Relaxed structures from a DFT study of these cases:
- a Ga vacancy near the interface of amorphous SiO2 on amorphous InGaZnO4
- a Ga vacancy with added 2 H near the interface of amorphous SiO2 on amorphous InGaZnO4

They can include metastable forms and reference structures, such as a clean host or a free molecule. Learned potentials proposed many of the starting structures, and made any amorphous part.

A periodic cell (Ga19H2In20O150Si35Zn20, net moment 1 μB), relaxed in r2SCAN:
246
Lattice="11 0 0 0 11 0 0 0 26.3236" pbc="T T T"
Si 9.327 10.082 0.099
O 4.747 10.286 0.112
O 7.634 9.965 0.171
O 9.764 0.556 0.437
O 6.728 1.891 0.405
O 1.567 7.469 0.525
Zn 8.843 2.153 0.64
O 4.649 3.752 0.586
Zn 0.468 5.78 0.597
Ga 6.298 0.156 0.738
O 2.175 2.501 0.747
O 2.085 10.419 0.82
In 5.429 5.796 0.945
O 9.564 6.022 1.007
O 6.676 7.463 1.164
O 10.024 9.044 1.165
In 8.673 7.579 1.922
Ga 0.945 8.739 1.898
Zn 3.022 3.881 1.992
In 1.909 1.008 2.213
O 9.065 3.227 2.217
O 1.091 4.739 2.208
O 6.099 10.803 2.505
O 4.333 5.406 2.695
Zn 4.651 9.397 2.68
O 2.721 8.466 2.834
Ga 10.712 3.623 2.883
O 10.978 7.49 3.087
O 6.039 2.853 3.175
O 0.758 10.263 3.154
O 3.536 10.944 3.309
O 0.481 2.03 3.353
Zn 7.895 2.492 3.534
O 3.182 2.554 3.47
Zn 3.693 7.004 3.73
O 8.206 8.573 3.686
Ga 5.594 4.519 3.798
O 7.056 5.637 3.923
Zn 0.827 5.925 3.915
Zn 7.433 10.309 3.896
In 5.059 1.221 4.013
O 5.167 8.227 4.206
Ga 2.28 9.852 4.152
O 8.596 0.829 4.289
O 10.392 4.55 4.508
In 10.687 0.62 4.69
Zn 6.87 7.43 4.836
In 10.007 8.193 4.81
O 2.457 6.152 4.947
Ga 2.614 2.231 5.202
O 6.156 10.894 5.279
O 1.816 0.58 5.416
In 8.425 4.962 5.411
O 4.818 4.59 5.468
O 7.335 3.146 5.582
O 2.746 9.033 5.701
O 10.689 9.835 5.774
O 8.637 6.989 5.866
Zn 5.04 9.339 5.933
O 4.316 1.911 5.963
O 0.269 7.019 6.118
O 10.168 1.876 6.341
O 1.909 3.583 6.291
Zn 10.912 3.677 6.331
Ga 3.201 4.986 6.283
In 7.991 1.263 6.418
Ga 1.986 7.541 6.499
Ga 5.685 3.477 6.74
O 6.231 7.946 6.845
O 9.503 4.781 7.264
In 2.083 10.505 7.263
O 3.236 6.458 7.41
O 8.226 10.444 7.391
Ga 10.078 6.61 7.524
Zn 10.095 9.828 7.635
O 4.3 10.127 7.609
Ga 4.596 0.945 7.722
O 6.201 1.832 7.661
O 6.611 4.898 7.661
Ga 7.563 8.765 7.826
O 4.036 3.95 7.926
Zn 5.401 6.543 7.995
O 1.674 8.606 8.165
O 2.839 1.278 8.286
O 9.279 8.117 8.284
Zn 10.431 1.678 8.367
O 0.399 10.996 8.429
O 8.541 2.215 8.503
Ga 2.457 3.06 8.497
Ga 8.006 4.093 8.692
O 0.461 6.1 8.741
O 0.631 3.236 8.805
In 2.281 6.992 9.412
Ga 6.918 1.45 9.492
O 4.518 7.506 9.492
O 6.908 9.097 9.531
O 5.147 0.665 9.724
Ga 10.77 4.663 9.683
Zn 4.908 4.173 9.831
In 4.844 9.542 9.768
O 8.998 4.966 9.936
O 6.682 3.286 9.962
Zn 0.989 9.71 9.991
O 3.249 3.094 10.286
O 5.962 5.812 10.489
O 3.226 5.687 10.713
O 2.923 10.118 10.695
O 10.339 10.413 10.744
In 8.466 9.547 10.807
In 3.212 1.135 10.91
H 8.88 6.702 10.866
O 7.752 0.71 10.999
O 1.407 8.085 11.108
O 0.529 4.994 11.347
O 9.777 2.61 11.399
Ga 4.618 6.647 11.478
O 9.171 7.429 11.456
Zn 2.313 4.21 11.561
Ga 10.556 0.967 11.743
In 7.759 2.867 11.805
O 1.293 1.608 11.877
H 7.164 5.355 11.999
O 4.715 8.444 12.044
In 0.196 6.91 12.345
O 5.726 2.515 12.402
Zn 10.579 3.892 12.642
O 7.43 4.767 12.727
In 2.678 8.982 12.739
O 7.533 9.363 12.672
O 3.599 1.06 13.007
Zn 7.861 0.269 13.22
O 4.482 5.659 13.166
O 9.875 0.072 13.285
O 2.141 6.881 13.444
Zn 8.473 7.8 13.423
Si 5.099 1.478 13.517
O 2.353 4.149 13.503
Ga 5.766 9.155 13.499
O 5.933 0.077 13.586
O 10.164 5.554 13.638
O 10.338 8.408 13.61
O 1.301 10.206 13.724
In 1.856 1.94 13.939
O 8.173 2.127 13.902
In 5.825 4.146 14.046
Si 3.01 5.597 13.951
O 10.82 2.647 14.104
Si 10.748 9.908 14.063
O 6.651 7.699 14.348
O 4.068 9.209 14.492
O 5.024 2.405 14.821
Si 9.405 2.52 14.907
Si 9.716 5.442 15.192
O 9.038 4.005 15.471
O 3.335 5.63 15.533
O 8.627 6.632 15.467
O 6.309 5.299 15.602
Si 6.977 6.727 15.629
O 10.276 10.036 15.618
O 2.091 2.031 15.914
O 0.01 5.614 16.134
Si 4.019 9.693 16.062
O 9.615 1.529 16.159
O 5.343 10.586 16.273
O 2.701 10.531 16.453
O 7.846 10.701 16.565
Si 9.437 10.987 16.615
O 6.581 7.455 17.014
Si 2.446 1.02 17.088
O 4.382 3.746 17.067
Si 3.544 5.105 17.054
O 4.141 8.462 17.091
Si 6.462 0.173 17.262
O 6.292 1.782 17.386
Si 0.534 5.458 17.644
O 2.055 4.907 17.682
Si 4.941 2.516 17.928
Si 5.199 7.516 17.864
O 3.762 1.412 17.97
O 4.407 6.118 17.983
O 9.955 10.736 18.119
O 1.246 0.989 18.169
O 0.505 6.949 18.287
O 10.548 4.493 18.499
O 6.348 10.568 18.764
Si 10.919 0.688 19.004
O 10.044 2.02 19.303
O 5.676 8.084 19.316
O 5.319 3.064 19.415
O 2.539 8.055 19.618
Si 1.086 7.341 19.729
Si 10.32 3.528 19.776
Si 5.784 9.602 19.917
O 3.108 4.026 20.443
O 4.256 9.933 20.361
O 0.32 10.989 20.396
O 0.095 8.364 20.494
O 1.264 5.995 20.597
O 0.645 3.469 20.693
Si 4.688 3.832 20.668
O 9.1 4.072 20.718
O 5.281 5.332 20.869
Si 3.271 8.769 20.884
Si 1.746 4.55 21.107
Si 0.564 9.694 21.309
O 6.648 9.753 21.27
O 4.022 7.608 21.748
O 2.114 9.494 21.748
O 4.942 2.989 22.024
Si 5.009 6.372 22.076
Si 8.809 3.93 22.302
O 6.466 6.944 22.441
O 7.524 2.996 22.557
O 1.91 4.686 22.705
O 10.751 9.857 22.673
Si 6.683 10.338 22.799
O 6.017 0.81 22.897
O 8.884 8.02 22.855
Si 6.079 2.409 23.008
O 10.147 3.393 23.032
O 8.525 5.381 23.038
O 8.261 10.575 23.125
Si 7.843 6.857 23.236
O 4.374 5.522 23.332
Si 9.394 9.47 23.408
Si 2.921 5.034 23.902
O 6.016 9.341 23.862
O 5.751 2.88 24.529
Si 10.571 3.418 24.601
O 2.377 6.329 24.729
O 0.741 2.331 24.846
O 2.971 3.676 24.803
O 7.579 6.909 24.846
O 9.703 9.428 24.986
O 2.849 9.068 25.093
O 2.998 0.905 25.151
O 10.915 4.913 25.185
O 9.14 3.159 25.361
Si 2.252 2.352 25.45
In 8.715 5.258 25.651
Si 2.767 7.554 25.718
In 6.195 8.439 25.659
Si 3.154 10.456 25.92
Si 5.946 3.207 26.099
O 4.321 7.263 26.204
O 6.883 4.541 26.319

A periodic cell (Ga19H2In20O150Si35Zn20, net moment 1 μB), relaxed in r2SCAN:
246
Lattice="11 0 0 0 11 0 0 0 26.3236" pbc="T T T"
O 6.859 4.537 0.03
Si 9.3 10.111 0.112
O 7.604 9.984 0.188
O 4.677 10.301 0.249
O 6.678 1.893 0.429
O 9.726 0.58 0.489
O 4.605 3.77 0.579
Zn 0.444 5.806 0.626
O 1.551 7.48 0.563
Zn 8.799 2.177 0.691
O 2.089 2.544 0.741
Ga 6.275 0.157 0.794
O 1.97 10.43 0.818
In 5.427 5.806 0.965
O 9.548 6.046 1.083
O 6.711 7.454 1.183
O 9.995 9.054 1.16
Ga 0.889 8.8 1.917
Zn 2.98 3.936 1.961
In 8.68 7.612 2.04
In 1.802 1.051 2.191
O 9.041 3.224 2.278
O 1.052 4.791 2.252
O 6.108 10.859 2.584
O 4.324 5.444 2.701
Zn 4.593 9.447 2.678
O 2.613 8.525 2.869
Ga 10.665 3.695 2.951
O 10.857 7.576 3.149
O 6.052 2.97 3.173
O 0.688 10.347 3.174
O 3.47 10.987 3.22
O 0.472 2.115 3.44
O 3.149 2.583 3.377
Zn 7.878 2.553 3.642
Zn 3.607 7.037 3.678
In 4.981 1.32 3.841
Ga 5.607 4.62 3.836
O 8.134 8.661 3.793
Zn 0.747 6.01 3.949
O 7.105 5.708 3.976
O 5.114 8.225 4.152
Ga 2.23 9.949 4.179
Zn 7.283 10.372 4.157
O 8.514 0.864 4.428
O 10.318 4.645 4.559
In 10.658 0.666 4.728
O 2.399 6.237 4.93
Zn 6.801 7.457 4.877
In 9.935 8.3 4.912
Ga 2.572 2.324 5.117
O 1.885 0.629 5.394
O 5.752 10.926 5.373
O 4.865 4.792 5.505
O 7.324 3.201 5.631
In 8.367 5.066 5.575
O 2.729 9.075 5.713
O 4.386 2.162 5.77
O 10.834 9.884 5.822
O 8.587 7.123 6.05
Zn 4.84 9.127 5.956
O 1.938 3.674 6.191
O 0.184 7.066 6.166
O 10.242 1.977 6.347
Ga 3.202 5.091 6.272
Zn 10.965 3.8 6.353
Ga 1.889 7.617 6.51
In 8.105 1.418 6.564
Ga 5.663 3.569 6.766
O 6.168 7.887 6.875
Ga 4.768 0.814 7.049
O 8.299 10.373 7.015
In 2.099 10.583 7.306
O 9.54 4.851 7.355
O 2.979 6.466 7.441
O 6.749 4.918 7.643
Ga 10.071 6.697 7.636
O 4.326 10.118 7.616
O 6.191 1.762 7.729
Ga 7.565 8.816 7.661
Zn 10.143 9.931 7.676
O 4.11 4.037 7.907
O 3.093 1.312 8.031
O 1.564 8.697 8.176
Zn 10.525 1.815 8.39
Zn 5.757 6.618 8.436
O 9.254 8.232 8.428
O 0.431 0.131 8.473
O 8.613 2.25 8.505
Ga 2.624 3.012 8.473
O 0.785 3.321 8.718
Ga 8.044 4.067 8.705
O 0.346 6.204 8.916
In 2.284 7.013 9.401
O 6.915 9.222 9.364
O 4.372 7.677 9.459
Ga 6.743 1.463 9.642
Ga 10.864 4.612 9.74
In 4.827 9.633 9.713
Zn 4.959 4.282 9.833
O 6.675 3.296 9.979
Zn 1.019 9.67 9.99
O 9.055 4.735 10.079
O 5.199 0.602 10.204
O 3.308 3.022 10.273
O 6.128 5.909 10.358
O 3.391 5.643 10.576
In 8.577 9.072 10.591
O 2.872 10.097 10.703
O 10.281 10.245 10.655
O 7.917 0.994 11.011
In 3.255 1.093 10.971
H 8.925 6.362 10.974
O 1.431 8.032 11.138
Ga 4.758 6.746 11.246
O 10.148 2.602 11.344
O 0.706 4.95 11.341
O 9.213 7.171 11.457
Ga 10.546 0.828 11.601
In 8.151 3.094 11.633
Zn 2.544 4.242 11.556
H 7.007 5.315 11.693
O 1.337 1.29 11.917
O 4.761 8.461 12.033
In 0.279 6.801 12.363
O 7.563 9.27 12.444
O 5.722 2.538 12.481
O 7.425 4.891 12.497
In 2.728 8.937 12.706
Zn 0.109 3.732 12.751
Zn 7.919 0.267 12.86
O 3.683 0.92 13.09
O 4.521 5.715 13.073
O 9.912 0 13.211
Zn 8.479 7.742 13.345
Ga 5.838 9.129 13.435
Si 5.177 1.36 13.512
O 2.366 4.231 13.461
O 2.188 6.938 13.489
O 10.347 8.331 13.54
O 6.09 0.033 13.594
O 10.295 5.393 13.609
O 8.3 2.168 13.677
In 5.928 4.292 13.843
O 1.296 10.122 13.844
Si 3.077 5.635 13.913
In 1.74 1.31 13.989
Si 10.695 9.821 14.038
O 10.947 2.488 14.195
O 6.753 7.782 14.404
O 4.112 9.226 14.473
O 5.279 2.461 14.71
Si 9.433 2.449 14.813
Si 9.791 5.346 15.141
O 9.088 3.924 15.422
O 8.707 6.556 15.367
O 6.359 5.306 15.502
O 3.434 5.633 15.497
Si 7.076 6.711 15.611
O 10.162 9.935 15.569
O 2.361 1.842 15.809
O 9.488 1.431 16.064
O 0.052 5.535 16.121
Si 4.067 9.637 16.058
O 5.296 10.665 16.265
O 2.725 10.378 16.581
Si 9.37 10.912 16.584
O 7.792 10.598 16.651
O 4.399 3.681 17.01
Si 3.61 5.081 17.008
O 4.321 8.387 17.032
Si 2.518 0.925 17.103
O 6.736 7.333 17.064
Si 6.426 0.156 17.299
O 6.293 1.771 17.416
O 2.121 4.911 17.649
Si 0.578 5.403 17.629
Si 5.324 7.436 17.864
O 3.776 1.38 18.038
Si 4.94 2.503 17.958
O 4.506 6.05 17.962
O 1.229 1.028 18.068
O 9.983 10.703 18.06
O 0.479 6.893 18.271
O 10.628 4.411 18.494
O 6.267 10.558 18.796
Si 10.941 0.659 18.942
O 10.059 1.969 19.301
O 5.726 8.041 19.324
O 5.295 3.101 19.424
O 2.491 7.974 19.623
Si 1.02 7.295 19.724
Si 10.353 3.472 19.782
Si 5.741 9.559 19.937
O 4.196 9.851 20.338
O 0.398 10.941 20.307
O 3.103 4.107 20.466
O 0.034 8.342 20.466
O 1.148 5.958 20.616
O 0.664 3.411 20.727
Si 4.675 3.859 20.69
O 9.116 4.024 20.697
O 5.326 5.329 20.916
Si 3.217 8.697 20.884
Si 1.714 4.548 21.137
Si 0.53 9.668 21.273
O 6.569 9.74 21.309
O 3.982 7.56 21.757
O 2.061 9.416 21.755
O 4.9 2.988 22.034
Si 5.004 6.364 22.116
Si 8.783 3.935 22.279
O 7.488 3.009 22.538
O 6.428 6.993 22.506
O 10.686 9.906 22.608
O 1.882 4.715 22.73
Si 6.628 10.348 22.829
O 5.97 0.824 22.91
O 8.863 8.046 22.879
Si 6.05 2.423 23.014
O 8.5 5.406 22.95
O 10.1 3.409 23.054
O 8.209 10.594 23.125
Si 7.839 6.861 23.24
O 4.363 5.509 23.362
Si 9.362 9.51 23.402
Si 2.904 5.036 23.927
O 5.971 9.382 23.93
O 5.742 2.9 24.536
Si 10.526 3.433 24.621
O 0.699 2.34 24.833
O 2.945 3.663 24.799
O 2.378 6.325 24.777
O 7.596 6.888 24.857
O 9.691 9.505 24.979
O 2.841 9.074 25.136
O 2.966 0.908 25.195
O 10.874 4.927 25.214
O 9.106 3.173 25.4
Si 2.204 2.357 25.452
In 8.699 5.273 25.739
In 6.22 8.423 25.687
Si 2.758 7.559 25.762
Si 3.105 10.461 25.975
Si 5.909 3.212 26.113
O 4.319 7.28 26.244

A periodic cell (Ga19H2In20O150Si35Zn20, charge +1), relaxed in r2SCAN:
246
Lattice="11 0 0 0 11 0 0 0 26.3236" pbc="T T T"
O 6.855 4.546 0.014
Si 9.284 10.127 0.115
O 7.588 9.993 0.205
O 6.672 1.909 0.421
O 4.612 10.314 0.379
O 9.711 0.587 0.518
O 4.604 3.784 0.591
Zn 0.456 5.807 0.612
O 1.543 7.49 0.561
Zn 8.787 2.192 0.7
Ga 6.27 0.18 0.797
O 2.066 2.58 0.753
O 1.899 10.45 0.822
In 5.428 5.814 0.953
O 9.563 6.024 1.099
O 6.75 7.432 1.184
O 9.983 9.062 1.159
Ga 0.846 8.846 1.886
Zn 2.975 3.965 1.959
In 8.711 7.598 2.059
In 1.755 1.096 2.192
O 9.055 3.207 2.306
O 1.046 4.827 2.28
Zn 4.504 9.531 2.498
O 6.106 10.927 2.592
O 4.326 5.481 2.702
O 2.516 8.565 2.853
Ga 10.65 3.743 2.981
O 3.425 0.036 3.204
O 6.061 3.004 3.196
O 10.797 7.613 3.177
O 0.64 10.412 3.181
O 3.167 2.636 3.388
O 0.513 2.197 3.536
Zn 3.552 7.087 3.602
Zn 7.882 2.595 3.683
In 4.961 1.355 3.836
Ga 5.59 4.644 3.837
O 8.116 8.646 3.832
O 7.092 5.745 4.03
Zn 0.715 6.055 3.95
O 5.029 8.33 3.99
Zn 7.276 10.393 4.113
Ga 2.198 9.982 4.161
O 8.516 0.872 4.44
O 10.253 4.711 4.579
In 10.652 0.68 4.734
Zn 6.657 7.52 4.702
O 2.395 6.266 4.913
In 9.921 8.328 4.962
Ga 2.527 2.346 5.096
O 1.879 0.646 5.416
O 5.761 10.976 5.363
O 4.86 4.8 5.515
O 7.335 3.218 5.661
In 8.272 5.155 5.69
O 2.729 9.103 5.682
O 4.348 2.174 5.792
Zn 4.822 9.213 5.842
O 10.849 9.905 5.85
O 1.907 3.695 6.202
Ga 3.175 5.086 6.219
O 0.225 7.077 6.175
Zn 10.914 3.821 6.29
O 8.611 7.23 6.265
O 10.232 1.981 6.37
Ga 1.947 7.624 6.484
In 8.079 1.375 6.55
O 6.105 7.896 6.667
Ga 5.65 3.548 6.762
O 8.283 10.312 7.011
Ga 4.756 0.814 7.056
In 2.111 10.581 7.303
O 9.54 4.869 7.384
O 3.156 6.509 7.387
Ga 7.637 8.631 7.532
O 6.725 4.964 7.626
O 4.327 10.101 7.589
O 6.191 1.768 7.703
Ga 10.14 6.718 7.668
Zn 10.12 9.957 7.692
O 4.123 4.051 7.936
Zn 5.385 6.587 8.012
O 3.108 1.298 8.092
O 1.633 8.671 8.169
Zn 10.537 1.804 8.367
O 0.448 0.114 8.492
O 8.611 2.227 8.503
Ga 2.648 3.011 8.502
O 9.378 8.249 8.506
Ga 8.048 4.092 8.713
O 0.808 3.266 8.783
O 0.45 6.145 8.882
O 6.951 9.03 9.249
In 2.329 7.024 9.398
O 4.46 7.555 9.453
Ga 6.798 1.453 9.583
In 4.907 9.539 9.649
Ga 10.878 4.596 9.72
O 6.722 3.28 9.925
Zn 5 4.255 9.892
Zn 1.04 9.671 9.987
O 5.296 0.511 10.12
O 9.082 4.724 10.088
O 3.377 3.015 10.296
In 8.605 8.992 10.515
O 3.336 5.644 10.621
O 6.107 5.726 10.615
O 2.926 10.059 10.655
O 10.293 10.236 10.651
In 3.358 1.05 10.917
O 7.956 0.973 10.996
H 8.936 6.301 11.014
O 1.429 8.033 11.126
O 10.062 2.553 11.429
O 0.693 4.89 11.354
Ga 4.755 6.662 11.359
O 9.228 7.124 11.474
Ga 10.594 0.791 11.626
Zn 2.548 4.184 11.578
In 8.02 3.062 11.73
O 1.374 1.311 11.858
H 6.958 5.273 11.852
O 4.766 8.42 12.022
O 5.852 2.484 12.38
In 0.291 6.792 12.371
O 7.593 9.264 12.377
O 7.436 4.854 12.648
Zn 0.051 3.725 12.743
In 2.747 8.922 12.703
Zn 7.958 0.206 12.871
O 3.744 0.96 13.02
O 4.487 5.635 13.118
O 9.93 10.971 13.212
Zn 8.491 7.736 13.334
Ga 5.833 9.142 13.42
O 6.113 0.021 13.548
Si 5.253 1.412 13.482
O 2.308 4.198 13.475
O 2.185 6.912 13.472
O 10.366 8.32 13.546
O 10.319 5.373 13.617
O 8.3 2.067 13.74
O 1.319 10.136 13.801
In 1.832 1.346 13.942
In 5.887 4.173 13.941
Si 3.041 5.596 13.941
O 10.946 2.463 14.144
Si 10.73 9.807 14.05
O 6.769 7.79 14.355
O 4.127 9.231 14.451
O 5.234 2.382 14.767
Si 9.455 2.407 14.836
Si 9.781 5.33 15.145
O 8.687 6.534 15.336
O 9.09 3.893 15.398
O 6.31 5.332 15.514
O 3.37 5.624 15.521
Si 7.055 6.719 15.585
O 10.2 9.924 15.578
O 2.27 1.891 15.81
Si 4.086 9.653 16.041
O 9.595 1.421 16.097
O 0.027 5.527 16.138
O 5.349 10.628 16.264
O 2.742 10.425 16.501
Si 9.421 10.898 16.612
O 7.836 10.633 16.657
O 4.391 3.704 17.024
Si 3.587 5.092 17.036
O 6.71 7.383 17.018
O 4.279 8.397 17.022
Si 2.513 0.947 17.08
Si 6.454 0.165 17.304
O 6.312 1.778 17.422
O 2.101 4.923 17.683
Si 0.556 5.407 17.651
Si 5.308 7.461 17.846
Si 4.951 2.512 17.941
O 3.79 1.383 17.987
O 4.497 6.072 17.962
O 1.255 1.009 18.082
O 10.025 10.67 18.084
O 0.446 6.897 18.286
O 10.608 4.405 18.502
O 6.29 10.57 18.803
Si 10.968 0.648 18.963
O 10.076 1.954 19.302
O 5.728 8.057 19.302
O 5.283 3.094 19.42
O 2.475 7.974 19.623
Si 1 7.302 19.736
Si 10.353 3.459 19.789
Si 5.737 9.569 19.932
O 4.186 9.854 20.314
O 0.427 10.95 20.335
O 3.105 4.14 20.468
O 0.026 8.356 20.484
O 1.127 5.966 20.628
O 0.668 3.414 20.731
Si 4.675 3.864 20.685
O 9.109 3.997 20.7
O 5.349 5.324 20.918
Si 3.218 8.696 20.875
Si 1.71 4.559 21.14
Si 0.543 9.671 21.296
O 6.54 9.731 21.324
O 3.998 7.56 21.738
O 2.072 9.403 21.771
O 4.888 2.989 22.029
Si 5.015 6.365 22.109
Si 8.778 3.925 22.28
O 6.432 7.001 22.52
O 7.477 3.014 22.557
O 10.697 9.918 22.631
O 1.881 4.721 22.736
Si 6.615 10.352 22.836
O 5.959 0.827 22.915
O 8.512 5.405 22.939
O 8.873 8.052 22.875
Si 6.035 2.426 23.012
O 10.094 3.398 23.06
O 8.2 10.594 23.117
Si 7.856 6.859 23.226
O 4.367 5.515 23.359
Si 9.359 9.519 23.399
Si 2.908 5.046 23.924
O 5.962 9.411 23.969
O 5.713 2.903 24.535
Si 10.528 3.432 24.622
O 0.701 2.338 24.839
O 2.943 3.68 24.813
O 2.395 6.337 24.784
O 7.624 6.887 24.85
O 9.666 9.519 24.984
O 2.972 0.927 25.238
O 10.882 4.928 25.212
O 2.839 9.095 25.16
O 9.112 3.179 25.414
Si 2.2 2.378 25.462
In 8.708 5.275 25.741
In 6.273 8.398 25.68
Si 2.761 7.572 25.769
Si 3.067 10.477 26.008
Si 5.899 3.224 26.104
O 4.324 7.311 26.268

A periodic cell (Ga19H2In20O150Si35Zn20, charge +1), relaxed in r2SCAN:
246
Lattice="11 0 0 0 11 0 0 0 26.3236" pbc="T T T"
O 6.875 4.539 0
Si 9.323 10.096 0.102
O 7.628 9.962 0.176
O 4.726 10.28 0.158
O 6.713 1.89 0.414
O 9.746 0.562 0.491
O 1.565 7.467 0.535
Zn 8.827 2.163 0.645
O 4.641 3.752 0.594
Zn 0.46 5.785 0.583
Ga 6.292 0.152 0.747
O 2.165 2.497 0.759
O 2.062 10.405 0.846
In 5.418 5.795 0.938
O 9.556 6.027 1.015
O 6.644 7.479 1.176
O 10.021 9.043 1.159
In 8.644 7.59 1.897
Ga 0.945 8.761 1.877
Zn 3.033 3.875 1.988
In 1.919 1.013 2.229
O 9.068 3.245 2.221
O 1.095 4.743 2.198
O 6.105 10.8 2.524
O 4.347 5.41 2.708
Zn 4.662 9.391 2.677
O 2.764 8.47 2.827
Ga 10.717 3.635 2.88
O 0.006 7.52 3.097
O 6.039 2.852 3.2
O 0.764 10.258 3.187
O 3.548 10.945 3.342
O 0.485 2.043 3.362
Zn 7.9 2.523 3.536
O 3.183 2.551 3.475
Zn 3.711 7.004 3.736
O 8.186 8.556 3.683
Ga 5.603 4.524 3.813
Zn 0.854 5.94 3.862
Zn 7.459 10.308 3.885
In 5.079 1.21 4.04
O 7.061 5.65 3.956
Ga 2.301 9.828 4.146
O 8.591 0.852 4.293
O 5.173 8.238 4.268
O 10.407 4.577 4.509
In 10.689 0.631 4.681
In 9.989 8.205 4.793
O 2.454 6.167 4.939
Zn 6.859 7.42 4.893
Ga 2.614 2.226 5.202
O 6.221 10.884 5.319
O 1.783 0.589 5.449
In 8.446 4.98 5.433
O 4.831 4.595 5.487
O 7.36 3.173 5.592
O 2.693 9.032 5.722
O 10.46 9.897 5.8
O 8.61 7.014 5.901
O 4.3 1.869 5.963
Zn 5.063 9.314 5.98
O 0.203 7.054 6.129
O 10.174 1.928 6.322
O 1.948 3.579 6.319
Zn 10.954 3.737 6.307
Ga 3.22 5.016 6.292
In 7.976 1.255 6.395
Ga 1.922 7.536 6.479
Ga 5.735 3.55 6.781
O 6.23 7.913 6.954
O 9.538 4.811 7.295
In 2.122 10.538 7.277
O 2.964 6.389 7.461
O 6.235 1.877 7.648
Ga 10.037 6.671 7.552
O 4.304 10.168 7.585
Ga 4.638 0.979 7.704
O 6.721 4.92 7.695
Zn 10.063 9.911 7.693
O 8.139 10.582 7.66
O 4.116 3.964 7.937
Ga 7.535 8.834 7.859
O 1.573 8.69 8.173
Zn 10.493 1.758 8.302
O 9.249 8.194 8.322
O 0.415 0.081 8.434
O 2.892 1.31 8.365
O 8.617 2.217 8.491
Ga 2.515 3.119 8.475
Zn 5.744 6.559 8.488
Ga 8.075 4.063 8.688
O 0.688 3.298 8.798
O 0.331 6.22 8.857
In 2.227 7.049 9.383
Ga 7.032 1.374 9.457
O 4.355 7.606 9.453
O 6.86 8.927 9.594
O 5.239 0.64 9.71
Ga 10.783 4.68 9.699
In 4.825 9.563 9.773
Zn 5.026 4.077 9.873
Zn 0.995 9.705 9.945
O 6.777 3.184 9.951
O 9.004 4.868 10.026
O 3.302 3.145 10.301
O 5.931 5.74 10.41
O 2.899 10.137 10.673
O 10.316 10.336 10.659
In 3.201 1.153 10.816
O 3.118 5.814 10.761
In 8.492 9.369 10.774
O 7.891 0.674 10.992
H 8.863 6.573 10.96
O 1.362 8.142 11.134
Ga 4.65 6.682 11.34
O 9.863 2.61 11.432
O 0.573 4.954 11.355
O 9.164 7.337 11.499
Ga 10.515 0.898 11.643
Zn 2.419 4.252 11.588
O 1.274 1.482 11.821
In 7.856 3.004 11.782
H 6.946 5.305 11.855
O 4.734 8.467 12.017
O 5.788 2.508 12.352
In 0.224 6.876 12.351
O 7.349 4.87 12.645
Zn 10.836 3.805 12.701
In 2.689 8.981 12.713
O 7.562 9.336 12.662
O 3.638 1.037 12.916
Zn 7.875 0.271 13.105
O 4.454 5.701 13.112
O 9.875 0.032 13.216
Si 5.126 1.467 13.444
Zn 8.471 7.754 13.447
O 5.964 0.072 13.547
O 2.285 4.242 13.493
O 2.127 6.966 13.478
Ga 5.761 9.153 13.482
O 10.231 5.473 13.617
O 10.357 8.392 13.594
O 8.203 2.114 13.827
O 1.289 10.254 13.765
In 1.778 1.511 13.901
Si 2.997 5.654 13.935
In 5.781 4.212 13.962
O 10.859 2.546 14.126
Si 10.717 9.892 14.055
O 6.63 7.725 14.369
O 4.053 9.245 14.466
O 5.055 2.43 14.726
Si 9.403 2.484 14.879
Si 9.735 5.407 15.156
O 8.628 6.608 15.349
O 9.047 3.974 15.421
O 3.364 5.669 15.512
O 6.32 5.279 15.562
Si 6.981 6.709 15.611
O 10.22 10.029 15.592
O 2.194 1.926 15.808
O 9.564 1.506 16.142
O 10.985 5.609 16.139
Si 4.024 9.671 16.057
O 5.314 10.616 16.253
O 2.691 10.459 16.509
O 7.811 10.678 16.589
Si 9.396 10.969 16.62
O 4.363 3.731 17.017
Si 3.548 5.111 17.026
O 6.641 7.387 17.034
O 4.212 8.417 17.04
Si 2.455 0.982 17.074
Si 6.427 0.178 17.268
O 6.267 1.789 17.373
O 2.056 4.913 17.646
Si 0.529 5.448 17.645
Si 4.92 2.529 17.92
Si 5.242 7.479 17.863
O 3.744 1.414 17.967
O 4.431 6.092 17.976
O 1.202 1.041 18.084
O 9.954 10.725 18.107
O 0.487 6.935 18.29
O 10.56 4.464 18.495
O 6.295 10.576 18.766
Si 10.919 0.691 18.979
O 10.032 2.005 19.31
O 5.689 8.077 19.307
O 5.291 3.091 19.397
O 2.519 8.02 19.629
Si 1.054 7.328 19.738
Si 10.32 3.514 19.783
Si 5.758 9.595 19.92
O 0.387 10.982 20.341
O 3.1 4.073 20.441
O 4.224 9.904 20.351
O 0.067 8.37 20.483
O 1.202 5.985 20.617
O 0.649 3.446 20.696
Si 4.676 3.853 20.666
O 9.102 4.07 20.72
O 5.297 5.338 20.881
Si 3.248 8.741 20.892
Si 1.727 4.55 21.117
Si 0.554 9.697 21.291
O 6.617 9.755 21.274
O 4.014 7.596 21.758
O 2.091 9.462 21.76
O 4.925 2.996 22.015
Si 5.009 6.369 22.093
Si 8.799 3.936 22.304
O 6.457 6.954 22.472
O 7.506 3.013 22.558
O 10.711 9.909 22.629
O 1.898 4.676 22.715
Si 6.651 10.347 22.801
O 5.992 0.822 22.888
O 8.882 8.036 22.873
Si 6.061 2.42 23.003
O 10.133 3.39 23.037
O 8.525 5.39 23.041
O 8.226 10.585 23.134
Si 7.846 6.866 23.247
O 4.366 5.514 23.343
Si 9.38 9.5 23.402
Si 2.912 5.025 23.908
O 5.976 9.364 23.874
O 5.737 2.882 24.529
Si 10.559 3.412 24.604
O 2.363 6.32 24.737
O 2.959 3.669 24.814
O 0.727 2.324 24.859
O 7.585 6.918 24.862
O 9.717 9.482 24.978
O 2.837 9.067 25.108
O 2.982 0.895 25.177
O 10.901 4.908 25.189
O 9.127 3.155 25.364
Si 2.238 2.346 25.461
In 8.71 5.255 25.653
Si 2.76 7.547 25.719
In 6.181 8.438 25.652
Si 3.139 10.448 25.942
Si 5.935 3.205 26.099
O 4.314 7.256 26.196
